Relaxed structures from a DFT study of these cases:
- a 2-atom Sn cluster on hydroxylated α-Al2O3(0001), with 15.3 bridging OH per nm²
- a single Sn adatom on hydroxylated α-Al2O3(0001), with 15.3 bridging OH per nm²
- a 3-atom Sn cluster on hydroxylated α-Al2O3(0001), with 15.3 bridging OH per nm²
- a 4-atom Sn cluster on hydroxylated α-Al2O3(0001), with 15.3 bridging OH per nm²
- a 5-atom Sn cluster on hydroxylated α-Al2O3(0001), with 15.3 bridging OH per nm²
- a 6-atom Sn cluster on hydroxylated α-Al2O3(0001), with 15.3 bridging OH per nm²

They can include metastable forms and reference structures, such as a clean host or a free molecule. Learned potentials proposed many of the starting structures, and made any amorphous part.

A slab (Al49H21O84Sn4), relaxed in PBEsol with the first 35 atoms held:
158
Lattice="12.5758 0 0 -6.2879 10.891 0 0 0 26" pbc="T T F"
Al 0.001 0 2
Al 8.085 1.556 2
Al 3.594 3.112 2
Al -0.897 4.668 2
Al 7.187 6.224 2
Al 2.696 7.78 2
Al -1.796 9.336 2
O 11.002 0.59 2.137
O 1.299 1.069 2.137
O 3.871 1.453 2.137
O 6.511 2.146 2.137
O 9.383 2.625 2.137
O -0.621 3.009 2.137
O 2.019 3.702 2.137
O 4.892 4.181 2.137
O 7.464 4.565 2.137
O -2.472 5.258 2.137
O 0.401 5.737 2.137
O 2.972 6.121 2.137
O 5.612 6.814 2.137
O -4.091 7.293 2.137
O -1.519 7.677 2.137
O 1.121 8.369 2.137
O 3.994 8.848 2.137
O 6.565 9.233 2.137
O -3.37 9.925 2.137
O -0.498 10.404 2.137
O 2.074 10.788 2.137
Al 5.39 1.038 3.002
Al 0.899 2.594 3.002
Al 8.984 4.149 3.002
Al 4.492 5.705 3.002
Al 0.001 7.261 3.002
Al -4.49 8.817 3.002
Al 3.594 10.373 3.002
Al 2.694 0.518 3.293
Al 10.782 2.074 3.293
Al 6.289 3.633 3.291
Al 1.797 5.187 3.293
Al -2.694 6.742 3.292
Al 5.39 8.299 3.294
Al 0.899 9.853 3.291
O 4.275 0.066 4.288
O 6.786 0.558 4.291
O 9.598 0.931 4.288
O -0.215 1.623 4.29
O 2.3 2.115 4.292
O 5.109 2.489 4.288
O 7.866 3.18 4.289
O 10.383 3.668 4.284
O 0.623 4.043 4.291
O 3.376 4.737 4.291
O 5.887 5.226 4.289
O 8.703 5.6 4.286
O -1.113 6.288 4.289
O 1.399 6.781 4.289
O 4.206 7.157 4.29
O 6.969 7.846 4.289
O -3.095 8.335 4.285
O -0.283 8.712 4.288
O 2.475 9.405 4.291
O 4.989 9.892 4.289
O -4.773 10.267 4.287
Al 8.086 1.558 5.158
Al 3.599 3.114 5.162
Al -0.893 4.661 5.164
Al 7.188 6.223 5.168
Al 2.693 7.781 5.168
Al -1.8 9.331 5.16
Al -6.287 10.89 5.169
Al 5.39 1.034 5.617
Al 0.906 2.592 5.63
Al 8.984 4.152 5.619
Al 4.489 5.713 5.624
Al -0.003 7.257 5.621
Al -4.501 8.812 5.625
Al 3.588 10.375 5.627
O 8.347 0.13 6.49
O 11.183 0.477 6.487
O 1.115 0.959 6.483
O 3.875 1.657 6.48
O 6.687 2.045 6.492
O 9.207 2.516 6.471
O -0.614 3.23 6.481
O 2.222 3.594 6.505
O 4.703 4.078 6.493
O 7.466 4.8 6.471
O -2.282 5.134 6.483
O 0.218 5.625 6.481
O 2.969 6.34 6.494
O 5.796 6.707 6.486
O 8.301 7.183 6.484
O -1.526 7.888 6.476
O 1.3 8.262 6.48
O 3.799 8.744 6.488
O 6.56 9.457 6.483
O -3.191 9.803 6.485
O -0.696 10.295 6.489
Al 2.69 0.5 7.421
Al 10.79 2.07 7.412
Al 6.308 3.671 7.41
Al 1.791 5.192 7.413
Al -2.696 6.714 7.415
Al 5.388 8.301 7.422
Al 0.883 9.855 7.402
Al 8.083 1.6 7.731
Al 3.611 3.082 7.739
Al -0.911 4.676 7.75
Al -1.841 9.3 7.738
Al 12.553 0.016 7.758
Al 7.169 6.262 7.761
Al 2.664 7.82 7.758
O 6.847 0.521 8.63
O 9.595 1.081 8.599
O 2.466 1.983 8.613
O 7.684 3.124 8.626
O -2.04 3.544 8.642
O 0.647 4.203 8.602
O 6.007 5.138 8.604
H 4.036 5.279 8.578
O 8.707 5.728 8.589
O 1.528 6.672 8.615
O 4.206 7.319 8.593
O -2.969 8.18 8.631
O -0.279 8.879 8.587
O 5.121 9.78 8.638
O -4.771 10.425 8.613
O -0.421 1.547 8.655
H 5.62 1.85 8.715
H 0.347 2.167 8.681
O 5.159 2.72 8.67
H 8.436 3.762 8.67
O 3.262 4.655 8.691
O -1.312 6.203 8.652
H -0.545 6.824 8.657
O 6.764 7.783 8.661
H 7.52 8.419 8.687
O 2.241 9.361 8.651
H 3.007 9.985 8.68
O -2.245 10.8 8.687
H 4.899 0.374 8.754
H 7.2 0.253 9.497
H 9.758 1.37 9.508
H 2.808 1.731 9.502
H -1.62 3.235 9.463
H 0.749 4.451 9.537
H 6.262 4.792 9.48
H 8.876 5.979 9.508
H 1.817 6.486 9.534
H 4.362 7.526 9.526
H -2.577 7.91 9.478
H -0.11 9.078 9.519
H 5.523 9.479 9.469
H -4.609 10.733 9.522
Sn 3.179 4.92 11.08
Sn 5.136 2.841 11.387
Sn 4.027 0.29 11.999
Sn 2.23 2.38 11.979

A slab (Al49H21O84Sn4), relaxed in rev-vdW-DF2 with the first 35 atoms held:
158
Lattice="12.5758 0 0 -6.2879 10.891 0 0 0 26" pbc="T T F"
Al 0.001 0 2
Al 8.085 1.556 2
Al 3.594 3.112 2
Al -0.897 4.668 2
Al 7.187 6.224 2
Al 2.696 7.78 2
Al -1.796 9.336 2
O 11.002 0.59 2.137
O 1.299 1.069 2.137
O 3.871 1.453 2.137
O 6.511 2.146 2.137
O 9.383 2.625 2.137
O -0.621 3.009 2.137
O 2.019 3.702 2.137
O 4.892 4.181 2.137
O 7.464 4.565 2.137
O -2.472 5.258 2.137
O 0.401 5.737 2.137
O 2.972 6.121 2.137
O 5.612 6.814 2.137
O -4.091 7.293 2.137
O -1.519 7.677 2.137
O 1.121 8.369 2.137
O 3.994 8.848 2.137
O 6.565 9.233 2.137
O -3.37 9.925 2.137
O -0.498 10.404 2.137
O 2.074 10.788 2.137
Al 5.39 1.038 3.002
Al 0.899 2.594 3.002
Al 8.984 4.149 3.002
Al 4.492 5.705 3.002
Al 0.001 7.261 3.002
Al -4.49 8.817 3.002
Al 3.594 10.373 3.002
Al 2.694 0.518 3.301
Al 10.781 2.074 3.301
Al 6.289 3.633 3.3
Al 1.797 5.187 3.301
Al -2.694 6.742 3.3
Al 5.39 8.299 3.303
Al 0.899 9.853 3.3
O 4.274 0.065 4.298
O 6.787 0.557 4.301
O 9.597 0.933 4.299
O -0.216 1.622 4.299
O 2.301 2.114 4.302
O 5.109 2.491 4.298
O 7.866 3.178 4.299
O 10.384 3.668 4.294
O 0.622 4.044 4.3
O 3.376 4.735 4.301
O 5.889 5.225 4.298
O 8.702 5.601 4.296
O -1.114 6.287 4.299
O 1.4 6.781 4.298
O 4.206 7.158 4.3
O 6.968 7.845 4.3
O -3.093 8.335 4.295
O -0.284 8.713 4.298
O 2.475 9.404 4.302
O 4.991 9.892 4.298
O -4.774 10.268 4.297
Al 8.086 1.558 5.174
Al 3.598 3.115 5.176
Al -0.894 4.662 5.178
Al 7.188 6.223 5.183
Al 2.693 7.781 5.182
Al -1.8 9.332 5.174
Al -6.287 10.89 5.182
Al 5.391 1.035 5.634
Al 0.905 2.592 5.646
Al 8.984 4.152 5.636
Al 4.489 5.713 5.641
Al -0.003 7.257 5.638
Al -4.5 8.813 5.642
Al 3.588 10.375 5.644
O 8.347 0.127 6.512
O 11.182 0.479 6.507
O 1.116 0.959 6.502
O 3.875 1.657 6.502
O 6.687 2.045 6.512
O 9.209 2.517 6.493
O -0.616 3.228 6.502
O 2.219 3.595 6.522
O 4.705 4.079 6.513
O 7.466 4.798 6.492
O -2.284 5.137 6.504
O 0.22 5.625 6.501
O 2.969 6.338 6.515
O 5.795 6.709 6.506
O 8.303 7.184 6.506
O -1.527 7.887 6.499
O 1.3 8.263 6.499
O 3.801 8.745 6.508
O 6.559 9.455 6.504
O -3.192 9.806 6.503
O -0.693 10.297 6.51
Al 2.689 0.502 7.444
Al 10.791 2.07 7.44
Al 6.308 3.67 7.437
Al 1.793 5.189 7.439
Al -2.695 6.716 7.444
Al 5.388 8.301 7.449
Al 0.885 9.854 7.429
Al 12.554 0.016 7.783
Al 8.084 1.599 7.758
Al 3.609 3.086 7.764
Al -0.91 4.677 7.775
Al 7.17 6.262 7.787
Al 2.666 7.817 7.782
Al -1.84 9.303 7.764
O 9.596 1.084 8.631
O 2.46 1.989 8.638
O 0.645 4.203 8.631
O 6.009 5.14 8.636
H 4.028 5.273 8.625
O 8.706 5.733 8.622
O 1.524 6.676 8.641
O 4.206 7.321 8.624
O -0.28 8.881 8.619
O -4.771 10.426 8.64
O 6.853 0.52 8.666
O -0.418 1.545 8.684
H 0.347 2.163 8.722
O 5.154 2.724 8.698
O 7.686 3.121 8.656
O -2.046 3.55 8.668
H 8.438 3.754 8.708
O 3.256 4.652 8.725
O -1.31 6.201 8.684
H -0.548 6.822 8.701
O 6.765 7.781 8.692
O -2.972 8.188 8.658
H 7.518 8.414 8.73
O 2.245 9.355 8.682
O 5.116 9.786 8.665
H 3.008 9.976 8.722
O -2.245 10.803 8.714
H 4.89 0.383 8.79
H 5.607 1.855 8.752
H 7.187 0.27 9.545
H 9.758 1.348 9.548
H 2.776 1.747 9.535
H -1.668 3.272 9.518
H 6.259 4.818 9.52
H 8.873 5.963 9.547
H -2.623 7.948 9.531
H 5.48 9.514 9.523
H 0.741 4.434 9.57
H 1.781 6.506 9.569
H 4.363 7.52 9.559
H -0.11 9.062 9.554
H -4.617 10.712 9.556
Sn 3.182 4.905 11.179
Sn 5.155 2.792 11.485
Sn 4.005 0.201 12.035
Sn 2.205 2.334 12.065

A slab (Al49H21O84Sn4), relaxed in PBEsol with the first 35 atoms held:
158
Lattice="12.5758 0 0 -6.2879 10.891 0 0 0 26" pbc="T T F"
Al 0.001 0 2
Al 8.085 1.556 2
Al 3.594 3.112 2
Al -0.897 4.668 2
Al 7.187 6.224 2
Al 2.696 7.78 2
Al -1.796 9.336 2
O 11.002 0.59 2.137
O 1.299 1.069 2.137
O 3.871 1.453 2.137
O 6.511 2.146 2.137
O 9.383 2.625 2.137
O -0.621 3.009 2.137
O 2.019 3.702 2.137
O 4.892 4.181 2.137
O 7.464 4.565 2.137
O -2.472 5.258 2.137
O 0.401 5.737 2.137
O 2.972 6.121 2.137
O 5.612 6.814 2.137
O -4.091 7.293 2.137
O -1.519 7.677 2.137
O 1.121 8.369 2.137
O 3.994 8.848 2.137
O 6.565 9.233 2.137
O -3.37 9.925 2.137
O -0.498 10.404 2.137
O 2.074 10.788 2.137
Al 5.39 1.038 3.002
Al 0.899 2.594 3.002
Al 8.984 4.149 3.002
Al 4.492 5.705 3.002
Al 0.001 7.261 3.002
Al -4.49 8.817 3.002
Al 3.594 10.373 3.002
Al 2.695 0.52 3.293
Al 10.778 2.076 3.293
Al 6.291 3.63 3.293
Al 1.797 5.188 3.292
Al -2.696 6.743 3.292
Al 5.391 8.297 3.293
Al 0.9 9.854 3.294
O 4.274 0.07 4.292
O 6.793 0.554 4.287
O 9.604 0.929 4.293
O -0.22 1.628 4.292
O 2.294 2.113 4.286
O 5.112 2.486 4.288
O 7.87 3.175 4.29
O 10.38 3.67 4.286
O 0.614 4.045 4.288
O 3.379 4.733 4.288
O 5.892 5.223 4.285
O 8.699 5.601 4.288
O -1.119 6.297 4.288
O 1.398 6.781 4.283
O 4.212 7.154 4.29
O 6.967 7.849 4.291
O -3.096 8.341 4.288
O -0.282 8.712 4.288
O 2.483 9.399 4.29
O 4.994 9.891 4.294
O -4.777 10.27 4.292
Al -0.002 0.007 5.164
Al 8.09 1.552 5.171
Al 3.596 3.108 5.155
Al -0.903 4.674 5.164
Al 7.188 6.222 5.169
Al 2.696 7.773 5.163
Al -1.796 9.338 5.164
Al 5.397 1.034 5.625
Al 0.889 2.607 5.623
Al 8.984 4.148 5.625
Al 4.497 5.695 5.622
Al -0.008 7.267 5.622
Al -4.495 8.82 5.622
Al 3.602 10.364 5.628
O 8.374 0.094 6.491
O 11.196 0.478 6.5
O 1.112 0.972 6.483
O 3.867 1.688 6.478
O 6.709 2.009 6.489
O 9.201 2.515 6.488
O -0.635 3.246 6.485
O 2.211 3.597 6.479
O 4.727 4.066 6.483
O 7.467 4.77 6.486
O -2.294 5.16 6.482
O 0.214 5.633 6.461
O 2.97 6.33 6.474
O 5.803 6.683 6.483
O 8.286 7.194 6.485
O -1.534 7.922 6.481
O 1.309 8.247 6.481
O 3.813 8.731 6.498
O 6.561 9.449 6.5
O -3.195 9.83 6.488
O -0.67 10.294 6.479
Al 2.697 0.548 7.405
Al 10.782 2.104 7.418
Al 6.324 3.592 7.432
Al 1.789 5.184 7.406
Al -2.705 6.775 7.403
Al 5.397 8.268 7.408
Al 0.912 9.825 7.425
Al 3.618 3.147 7.727
Al -0.903 4.726 7.746
Al -1.802 9.391 7.747
Al -6.27 10.889 7.743
Al 8.095 1.51 7.762
Al 7.176 6.19 7.761
Al 2.668 7.747 7.75
O 4.089 0.054 8.602
O 6.958 0.394 8.642
H 4.841 0.695 8.638
O -0.364 1.571 8.581
H 1.508 2.469 8.609
O 5.122 2.613 8.595
O 10.457 3.656 8.642
O 0.638 4.204 8.572
O 6.051 5.063 8.642
H 3.958 5.314 8.646
O -1.319 6.274 8.611
O 1.517 6.642 8.606
H -0.558 6.903 8.645
O 4.231 7.294 8.579
O -3.041 8.341 8.634
O -0.287 8.856 8.597
O 9.655 1.215 8.669
O 2.422 2.066 8.653
O 7.675 3.032 8.664
H 8.536 3.498 8.705
O 3.207 4.668 8.651
O 8.734 5.919 8.656
O 6.735 7.73 8.661
H 7.607 8.175 8.711
O 2.265 9.249 8.688
H 3.124 9.714 8.731
O 5.099 9.813 8.668
O -4.739 10.562 8.674
H 10.091 0.358 8.842
H 9.179 5.088 8.911
H -4.284 9.714 8.866
H 7.328 0.149 9.505
H -0.49 1.606 9.549
H 5.203 2.874 9.53
H -1.843 3.397 9.543
H 0.754 4.463 9.519
H 6.401 4.811 9.513
H 1.748 6.387 9.522
H 4.408 7.401 9.525
H -2.764 7.932 9.474
H -0.118 9.086 9.522
H 5.488 9.502 9.505
Sn 2.692 1.405 10.871
Sn 3.11 4.282 11.373
Sn 0.454 3.09 11.774
Sn 0.892 5.764 12.342

A slab (Al49H21O84Sn4), relaxed in rev-vdW-DF2 with the first 35 atoms held:
158
Lattice="12.5758 0 0 -6.2879 10.891 0 0 0 26" pbc="T T F"
Al 0.001 0 2
Al 8.085 1.556 2
Al 3.594 3.112 2
Al -0.897 4.668 2
Al 7.187 6.224 2
Al 2.696 7.78 2
Al -1.796 9.336 2
O 11.002 0.59 2.137
O 1.299 1.069 2.137
O 3.871 1.453 2.137
O 6.511 2.146 2.137
O 9.383 2.625 2.137
O -0.621 3.009 2.137
O 2.019 3.702 2.137
O 4.892 4.181 2.137
O 7.464 4.565 2.137
O -2.472 5.258 2.137
O 0.401 5.737 2.137
O 2.972 6.121 2.137
O 5.612 6.814 2.137
O -4.091 7.293 2.137
O -1.519 7.677 2.137
O 1.121 8.369 2.137
O 3.994 8.848 2.137
O 6.565 9.233 2.137
O -3.37 9.925 2.137
O -0.498 10.404 2.137
O 2.074 10.788 2.137
Al 5.39 1.038 3.002
Al 0.899 2.594 3.002
Al 8.984 4.149 3.002
Al 4.492 5.705 3.002
Al 0.001 7.261 3.002
Al -4.49 8.817 3.002
Al 3.594 10.373 3.002
Al 2.695 0.52 3.301
Al 10.778 2.076 3.301
Al 6.291 3.631 3.301
Al 1.797 5.188 3.3
Al -2.695 6.743 3.3
Al 5.391 8.297 3.301
Al 0.9 9.854 3.302
O 4.273 0.068 4.302
O 6.794 0.554 4.297
O 9.603 0.931 4.303
O -0.22 1.625 4.303
O 2.296 2.113 4.296
O 5.111 2.487 4.297
O 7.869 3.175 4.3
O 10.381 3.67 4.296
O 0.614 4.046 4.296
O 3.378 4.731 4.297
O 5.894 5.223 4.295
O 8.699 5.603 4.299
O -1.12 6.295 4.297
O 1.4 6.781 4.291
O 4.212 7.156 4.299
O 6.967 7.848 4.302
O -3.095 8.34 4.299
O -0.283 8.713 4.297
O 2.482 9.399 4.301
O 4.995 9.891 4.303
O -4.777 10.271 4.302
Al -0.001 0.006 5.178
Al 8.089 1.553 5.185
Al 3.596 3.108 5.17
Al -0.902 4.674 5.178
Al 7.188 6.223 5.184
Al 2.696 7.774 5.176
Al -1.796 9.337 5.179
Al 5.396 1.034 5.641
Al 0.89 2.605 5.639
Al 8.984 4.149 5.642
Al 4.497 5.696 5.637
Al -0.007 7.267 5.637
Al -4.494 8.819 5.64
Al 3.6 10.366 5.644
O 8.372 0.094 6.514
O 11.194 0.479 6.52
O 1.114 0.974 6.507
O 3.868 1.685 6.5
O 6.707 2.012 6.507
O 9.202 2.517 6.51
O -0.633 3.242 6.503
O 2.21 3.597 6.498
O 4.726 4.067 6.501
O 7.465 4.769 6.507
O -2.294 5.159 6.504
O 0.216 5.633 6.481
O 2.97 6.331 6.491
O 5.801 6.686 6.503
O 8.289 7.193 6.51
O -1.532 7.917 6.502
O 1.309 8.251 6.5
O 3.814 8.735 6.519
O 6.56 9.447 6.52
O -3.195 9.829 6.51
O -0.67 10.294 6.499
Al 2.701 0.545 7.434
Al 10.783 2.103 7.442
Al 1.792 5.184 7.428
Al -2.701 6.771 7.433
Al 5.396 8.271 7.435
Al 6.318 3.595 7.452
Al 0.91 9.828 7.451
Al 8.092 1.516 7.788
Al 3.613 3.147 7.757
Al -0.901 4.718 7.771
Al 7.174 6.192 7.787
Al 2.669 7.752 7.773
Al -1.801 9.385 7.775
Al -6.271 10.889 7.769
O 4.092 0.046 8.633
O -0.361 1.571 8.612
O 5.123 2.619 8.621
O 0.64 4.206 8.6
O -1.313 6.262 8.647
O 1.515 6.649 8.63
O 4.227 7.302 8.611
O -0.284 8.858 8.626
O 6.949 0.405 8.667
H 4.848 0.676 8.677
O 9.649 1.217 8.701
O 2.43 2.067 8.697
H 1.514 2.454 8.66
O 7.67 3.038 8.692
H 8.519 3.516 8.745
O -2.106 3.646 8.669
O 3.205 4.67 8.673
O 6.041 5.071 8.667
H 3.958 5.307 8.68
O 8.727 5.918 8.687
H -0.552 6.884 8.689
O 6.733 7.729 8.693
O -3.024 8.331 8.669
O 2.26 9.249 8.72
O 5.108 9.814 8.704
O -4.743 10.565 8.702
H 7.597 8.178 8.763
H 3.109 9.721 8.789
H 10.064 0.361 8.899
H -4.302 9.725 8.934
H 9.158 5.11 9.009
H 0.748 4.463 9.544
H 1.75 6.41 9.548
H -2.745 7.942 9.517
H 5.491 9.511 9.546
H 7.275 0.182 9.553
H -0.522 1.574 9.573
H 5.228 2.861 9.557
H -1.842 3.389 9.573
H 6.362 4.838 9.554
H 4.4 7.407 9.557
H -0.113 9.056 9.558
Sn 2.689 1.421 10.971
Sn 3.067 4.329 11.494
Sn 0.399 3.089 11.869
Sn 0.774 5.819 12.364

A slab (Al49H21O84Sn5), relaxed in r2SCAN+rVV10 with the first 35 atoms held:
159
Lattice="12.5758 0 0 -6.2879 10.891 0 0 0 26" pbc="T T F"
Al 0.001 0 2
Al 8.085 1.556 2
Al 3.594 3.112 2
Al -0.897 4.668 2
Al 7.187 6.224 2
Al 2.696 7.78 2
Al -1.796 9.336 2
O 11.002 0.59 2.137
O 1.299 1.069 2.137
O 3.871 1.453 2.137
O 6.511 2.146 2.137
O 9.383 2.625 2.137
O -0.621 3.009 2.137
O 2.019 3.702 2.137
O 4.892 4.181 2.137
O 7.464 4.565 2.137
O -2.472 5.258 2.137
O 0.401 5.737 2.137
O 2.972 6.121 2.137
O 5.612 6.814 2.137
O -4.091 7.293 2.137
O -1.519 7.677 2.137
O 1.121 8.369 2.137
O 3.994 8.848 2.137
O 6.565 9.233 2.137
O -3.37 9.925 2.137
O -0.498 10.404 2.137
O 2.074 10.788 2.137
Al 5.39 1.038 3.002
Al 0.899 2.594 3.002
Al 8.984 4.149 3.002
Al 4.492 5.705 3.002
Al 0.001 7.261 3.002
Al -4.49 8.817 3.002
Al 3.594 10.373 3.002
Al 2.695 0.518 3.28
Al 10.782 2.075 3.277
Al 6.288 3.632 3.277
Al 1.797 5.187 3.278
Al -2.694 6.744 3.28
Al 5.391 8.299 3.278
Al 0.898 9.852 3.279
O 4.278 0.065 4.281
O 6.789 0.563 4.28
O 9.599 0.934 4.277
O -0.215 1.619 4.279
O 2.298 2.115 4.275
O 5.108 2.489 4.281
O 7.868 3.176 4.281
O 10.38 3.67 4.278
O 0.613 4.044 4.276
O 3.376 4.733 4.276
O 5.892 5.227 4.276
O 8.696 5.598 4.28
O -1.115 6.288 4.279
O 1.398 6.784 4.276
O 4.205 7.157 4.277
O 6.972 7.845 4.278
O -3.091 8.338 4.278
O -0.285 8.713 4.279
O 2.48 9.4 4.279
O 4.993 9.895 4.276
O -4.774 10.268 4.278
Al 8.089 1.555 5.139
Al 3.591 3.111 5.149
Al -0.896 4.666 5.155
Al 7.185 6.226 5.153
Al 2.693 7.778 5.154
Al -1.796 9.334 5.158
Al -6.283 10.889 5.155
Al 5.387 1.037 5.614
Al 0.897 2.591 5.61
Al 8.983 4.152 5.605
Al 4.485 5.713 5.605
Al -0.004 7.26 5.612
Al -4.491 8.815 5.613
Al 3.598 10.368 5.607
O 8.358 0.115 6.456
O 11.189 0.475 6.465
O 1.116 0.963 6.467
O 3.871 1.677 6.466
O 6.7 2.041 6.49
O 9.197 2.517 6.471
O -0.621 3.232 6.464
O 2.2 3.587 6.465
O 4.695 4.078 6.451
O 7.459 4.773 6.472
O -2.289 5.143 6.466
O 0.214 5.63 6.465
O 2.97 6.344 6.464
O 5.799 6.703 6.459
O 8.299 7.181 6.467
O -1.518 7.902 6.468
O 1.302 8.255 6.469
O 3.807 8.743 6.466
O 6.567 9.454 6.465
O -3.185 9.811 6.471
O -0.681 10.303 6.473
Al 2.699 0.515 7.4
Al 10.799 2.072 7.394
Al 6.252 3.645 7.367
Al 1.796 5.182 7.393
Al -2.689 6.74 7.401
Al 5.392 8.294 7.393
Al 0.896 9.845 7.395
Al 12.56 0.016 7.726
Al 8.09 1.535 7.689
Al 3.565 3.127 7.72
Al -0.916 4.689 7.725
Al 7.172 6.247 7.726
Al 2.672 7.795 7.724
Al -1.819 9.352 7.733
H 8.509 3.755 8.511
O 6.959 0.466 8.625
O 9.62 1.095 8.553
O -0.421 1.539 8.626
O 2.45 1.999 8.613
O 5.125 2.678 8.569
O 7.759 3.124 8.626
O 10.518 3.559 8.594
O 0.621 4.206 8.566
O 3.171 4.652 8.617
O 6.028 5.114 8.565
H 3.915 5.278 8.634
O 8.71 5.755 8.559
O -1.319 6.207 8.626
O 1.543 6.666 8.605
O 4.213 7.324 8.571
O 6.76 7.761 8.628
O -2.95 8.219 8.604
O -0.274 8.892 8.576
O 2.272 9.321 8.622
O 5.138 9.78 8.609
H 3.035 9.923 8.645
O -4.766 10.433 8.571
O -2.219 10.876 8.63
H 4.819 0.6 8.675
H 0.33 2.155 8.666
H -0.566 6.819 8.663
H 7.513 8.375 8.666
H 1.91 6.394 9.45
H 5.515 9.506 9.449
H 7.334 0.162 9.458
H 9.836 1.204 9.481
H 2.82 1.738 9.461
H 5.184 2.94 9.497
H -1.744 3.308 9.467
H 0.788 4.437 9.48
H 6.165 4.984 9.511
H 8.859 5.922 9.493
H 4.371 7.578 9.481
H -2.616 7.944 9.462
H -0.116 9.127 9.49
H -4.597 10.673 9.483
Sn 7.665 3.061 10.851
Sn 5.416 3.177 12.517
Sn 8.233 5.171 12.599
Sn 8.514 1.737 13.169
Sn 7.126 3.666 14.725

A slab (Al49H21O84Sn5), relaxed in r2SCAN+rVV10 with the first 35 atoms held:
159
Lattice="12.5758 0 0 -6.2879 10.891 0 0 0 26" pbc="T T F"
Al 0.001 0 2
Al 8.085 1.556 2
Al 3.594 3.112 2
Al -0.897 4.668 2
Al 7.187 6.224 2
Al 2.696 7.78 2
Al -1.796 9.336 2
O 11.002 0.59 2.137
O 1.299 1.069 2.137
O 3.871 1.453 2.137
O 6.511 2.146 2.137
O 9.383 2.625 2.137
O -0.621 3.009 2.137
O 2.019 3.702 2.137
O 4.892 4.181 2.137
O 7.464 4.565 2.137
O -2.472 5.258 2.137
O 0.401 5.737 2.137
O 2.972 6.121 2.137
O 5.612 6.814 2.137
O -4.091 7.293 2.137
O -1.519 7.677 2.137
O 1.121 8.369 2.137
O 3.994 8.848 2.137
O 6.565 9.233 2.137
O -3.37 9.925 2.137
O -0.498 10.404 2.137
O 2.074 10.788 2.137
Al 5.39 1.038 3.002
Al 0.899 2.594 3.002
Al 8.984 4.149 3.002
Al 4.492 5.705 3.002
Al 0.001 7.261 3.002
Al -4.49 8.817 3.002
Al 3.594 10.373 3.002
Al 2.696 0.519 3.281
Al 10.78 2.075 3.282
Al 6.29 3.631 3.279
Al 1.796 5.188 3.28
Al -2.694 6.741 3.283
Al 5.392 8.297 3.282
Al 0.899 9.855 3.282
O 4.274 0.066 4.278
O 6.789 0.558 4.274
O 9.603 0.93 4.279
O -0.213 1.62 4.281
O 2.295 2.119 4.276
O 5.105 2.488 4.274
O 7.874 3.176 4.274
O 10.386 3.671 4.277
O 0.613 4.047 4.282
O 3.372 4.739 4.274
O 5.89 5.228 4.272
O 8.701 5.6 4.28
O -1.114 6.292 4.284
O 1.396 6.785 4.284
O 4.204 7.158 4.282
O 6.976 7.842 4.28
O -3.088 8.336 4.286
O -0.286 8.711 4.286
O 2.48 9.399 4.28
O 4.996 9.888 4.279
O -4.77 10.266 4.283
Al 8.088 1.553 5.15
Al 3.592 3.117 5.142
Al -6.283 10.886 5.15
Al -0.9 4.669 5.157
Al 7.187 6.218 5.153
Al 2.692 7.784 5.153
Al -1.796 9.341 5.155
Al 5.393 1.045 5.609
Al 0.897 2.596 5.609
Al 8.987 4.142 5.609
Al 4.487 5.713 5.604
Al -0.002 7.266 5.617
Al -4.482 8.803 5.615
Al 3.6 10.37 5.615
O 3.855 1.673 6.446
O 6.717 2.04 6.445
O 4.695 4.077 6.433
O 8.365 0.116 6.454
O 11.212 0.457 6.465
O 1.121 0.965 6.47
O 9.213 2.514 6.46
O -0.619 3.22 6.47
O 2.203 3.603 6.468
O 7.46 4.771 6.456
O -2.284 5.137 6.467
O 0.206 5.634 6.476
O 2.959 6.351 6.47
O 5.798 6.7 6.456
O 8.301 7.177 6.483
O -1.517 7.888 6.497
O 1.301 8.275 6.482
O 3.809 8.743 6.477
O 6.58 9.431 6.47
O -3.176 9.805 6.48
O -0.691 10.301 6.458
Al 2.708 0.529 7.388
Al 10.803 2.039 7.403
Al 6.277 3.607 7.374
Al 1.787 5.204 7.378
Al -2.695 6.72 7.401
Al 5.399 8.285 7.408
Al 0.891 9.903 7.402
Al 8.136 1.568 7.722
Al 3.608 3.127 7.705
Al -0.92 4.633 7.736
Al 7.146 6.187 7.724
Al 2.692 7.819 7.722
Al -1.771 9.348 7.728
Al -6.246 10.86 7.718
O 6.938 0.51 8.538
H 1.515 2.358 8.529
O 5.135 2.677 8.535
O 5.988 5.07 8.532
H 4.004 5.296 8.523
O 4.117 0.028 8.554
O 9.656 1.131 8.6
O -0.333 1.526 8.578
H 5.306 1.722 8.593
O 2.439 2.05 8.629
O 7.716 3.113 8.628
O 10.517 3.516 8.574
H 8.454 3.752 8.579
O 0.658 4.251 8.565
O 3.233 4.696 8.596
O 8.701 5.765 8.562
O 1.496 6.735 8.619
O 4.213 7.322 8.558
O -2.959 8.258 8.645
O 2.309 9.365 8.594
O 5.191 9.773 8.617
O -4.714 10.532 8.624
H 9.789 0.173 8.677
O -1.358 6.147 8.659
H -0.511 6.599 8.744
O 6.732 7.683 8.659
O -0.254 9.009 8.658
H 0.136 8.135 8.773
H 7.567 8.148 8.759
H -4.305 9.681 8.807
H 3.908 0.061 9.493
H 6.931 0.394 9.494
H -0.656 1.408 9.475
H 10.593 3.306 9.506
H 0.809 4.38 9.511
H 6.098 4.819 9.463
H 8.834 5.849 9.508
H 1.795 6.456 9.505
H 4.402 7.391 9.496
H -2.605 7.971 9.493
H 1.99 9.315 9.497
H 5.507 9.497 9.481
Sn 2.159 1.997 11.083
Sn 7.593 2.834 11.115
Sn 3.132 4.805 11.134
Sn 4.878 2.374 11.714
Sn 5.883 5.061 12.274
